Relaxed structures: TiCrC

In TiCrC, one C atom in 9 (9-fold site) was replaced by N, P or Ge. All runs used one cell of 27 atoms, in which the atoms and the lattice relaxed.

TiCrC (P-62m), spin-polarized, relaxed in PBEsol:
{"group": "P-62m", "cell": {"a": 5.839, "c": 3.005}, "sites": [["C", "1a", 0, 0, 0], ["C", "2d", "1/3", "2/3", 0.5], ["Cr", "3g", 0, 0.2485, 0.5], ["Ti", "3f", 0, 0.59, 0]]}

N substituting for C (9-fold site) in TiCrC (P-62m), 1 in 9, spin-polarized, relaxed in PBEsol:
{"group": "R3", "cell": {"a": 10.112, "c": 8.962}, "sites": [["C", "3a", 0, 0, 0.1674], ["C", "3a", 0, 0, 0.8327], ["C", "9b", 0.0003, 0.3336, 0.5], ["C", "9b", 0.0004, 0.6668, 0.6667], ["Cr", "9b", 0.0821, 0.5831, 0.1662], ["Cr", "9b", 0.0828, 0.5835, 0.4997], ["Cr", "9b", 0.0828, 0.8324, 0.1673], ["N", "3a", 0, 0, 0.4999], ["Ti", "9b", 0.196, 0.0596, 0.3338], ["Ti", "9b", 0.1961, 0.0598, 0.6664], ["Ti", "9b", 0.1966, 0.4697, 0.6666]]}

P substituting for C (9-fold site) in TiCrC (P-62m), 1 in 9, spin-polarized, relaxed in PBEsol:
{"group": "R3", "cell": {"a": 10.245, "c": 9.036}, "sites": [["C", "3a", 0, 0, 0.1653], ["C", "3a", 0, 0, 0.8359], ["C", "9b", 0.0005, 0.6679, 0.0001], ["C", "9b", 0.001, 0.3337, 0.8333], ["Cr", "9b", 0.077, 0.5823, 0.1675], ["Cr", "9b", 0.0812, 0.8323, 0.8312], ["Cr", "9b", 0.0815, 0.8325, 0.1679], ["P", "3a", 0, 0, 0.4995], ["Ti", "9b", 0.1868, 0.4583, 0.3369], ["Ti", "9b", 0.1898, 0.4574, 0.9954], ["Ti", "9b", 0.1941, 0.0603, 0.0007]]}

Ge substituting for C (9-fold site) in TiCrC (P-62m), 1 in 9, spin-polarized, relaxed in PBEsol:
{"group": "R3", "cell": {"a": 10.328, "c": 9.012}, "sites": [["C", "3a", 0, 0, 0.5023], ["C", "3a", 0, 0, 0.8327], ["C", "9b", 0.001, 0.6691, 0.6668], ["C", "9b", 0.002, 0.3341, 0.4999], ["Cr", "9b", 0.0723, 0.5804, 0.8341], ["Cr", "9b", 0.0808, 0.833, 0.4957], ["Cr", "9b", 0.081, 0.8328, 0.8371], ["Ge", "3a", 0, 0, 0.1647], ["Ti", "9b", 0.1819, 0.4533, 0.0042], ["Ti", "9b", 0.1864, 0.4495, 0.6613], ["Ti", "9b", 0.1913, 0.0604, 0.6677]]}
